Relaxed crystal structures

BeTe (R3m), relaxed in r2SCAN:
{"group": "R3m", "cell": {"a": 3.99, "c": 29.549}, "sites": [["Be", "3a", 0, 0, 0], ["Be", "3a", 0, 0, 0.2221], ["Be", "3a", 0, 0, 0.7773], ["Te", "3a", 0, 0, 0.0827], ["Te", "3a", 0, 0, 0.3054], ["Te", "3a", 0, 0, 0.8607]]}

MgBe3Te4 (I-42m), relaxed in r2SCAN:
{"group": "I-42m", "cell": {"a": 5.881, "c": 11.656}, "sites": [["Mg", "2a", 0, 0, 0], ["Be", "2b", 0, 0, 0.5], ["Be", "4d", 0, 0.5, 0.25], ["Te", "8i", 0.2706, 0.2706, 0.1331]]}

BeTe (P42/mnm), relaxed in r2SCAN:
{"group": "P4_2/mnm", "cell": {"a": 6.882, "c": 4.014}, "sites": [["Be", "4g", 0.3306, 0.6694, 0], ["Te", "4f", 0.3099, 0.3099, 0]]}

BeTe (R3m), relaxed in r2SCAN:
{"group": "R3m", "cell": {"a": 3.988, "c": 49.294}, "sites": [["Be", "3a", 0, 0, 0], ["Be", "3a", 0, 0, 0.4663], ["Be", "3a", 0, 0, 0.5999], ["Be", "3a", 0, 0, 0.7333], ["Be", "3a", 0, 0, 0.8665], ["Te", "3a", 0, 0, 0.0499], ["Te", "3a", 0, 0, 0.5163], ["Te", "3a", 0, 0, 0.6498], ["Te", "3a", 0, 0, 0.7829], ["Te", "3a", 0, 0, 0.9164]]}

MgBe13Te14 (P3), relaxed in r2SCAN:
{"group": "P3", "cell": {"a": 10.662, "c": 6.641}, "sites": [["Mg", "1a", 0, 0, 0.0011], ["Be", "3d", 0.1425, 0.4343, 0.0004], ["Be", "3d", 0.7055, 0.1416, 0.0001], ["Be", "1b", "1/3", "2/3", 0.5], ["Be", "3d", 0.1957, 0.2455, 0.502], ["Be", "3d", 0.4758, 0.0966, 0.4998], ["Te", "1a", 0, 0, 0.4121], ["Te", "3d", 0.1419, 0.43, 0.3724], ["Te", "3d", 0.7123, 0.1426, 0.3721], ["Te", "1b", "1/3", "2/3", 0.8732], ["Te", "3d", 0.21, 0.2637, 0.8687], ["Te", "3d", 0.472, 0.0986, 0.8726]]}

LiBTe2 (I-42d), relaxed in r2SCAN:
{"group": "I-42d", "cell": {"a": 6.196, "c": 9.81}, "sites": [["Li", "4a", 0, 0, 0], ["B", "4b", 0, 0, 0.5], ["Te", "8d", 0.3123, 0.25, 0.125]]}

MgBe25Te26 (P3), relaxed in r2SCAN:
{"group": "P3", "cell": {"a": 14.456, "c": 6.614}, "sites": [["Mg", "1a", 0, 0, 0.0008], ["Be", "3d", 0.0776, 0.3134, 0.0006], ["Be", "3d", 0.1544, 0.6171, 0.0004], ["Be", "3d", 0.3139, 0.2367, 0.0005], ["Be", "3d", 0.5364, 0.1548, -0.0006], ["Be", "1c", "2/3", "1/3", 0.4998], ["Be", "3d", 0.1319, 0.1852, 0.502], ["Be", "3d", 0.2047, 0.488, 0.5002], ["Be", "3d", 0.3593, 0.1034, 0.5], ["Be", "3d", 0.4373, 0.4113, 0.5], ["Te", "1a", 0, 0, 0.4122], ["Te", "3d", 0.0763, 0.3091, 0.3727], ["Te", "3d", 0.154, 0.6163, 0.3736], ["Te", "3d", 0.3094, 0.2323, 0.3725], ["Te", "3d", 0.5381, 0.1544, 0.3729], ["Te", "1c", "2/3", "1/3", 0.8731], ["Te", "3d", 0.1419, 0.1992, 0.869], ["Te", "3d", 0.2051, 0.4904, 0.8735], ["Te", "3d", 0.3579, 0.1036, 0.873], ["Te", "3d", 0.4407, 0.4141, 0.8733]]}
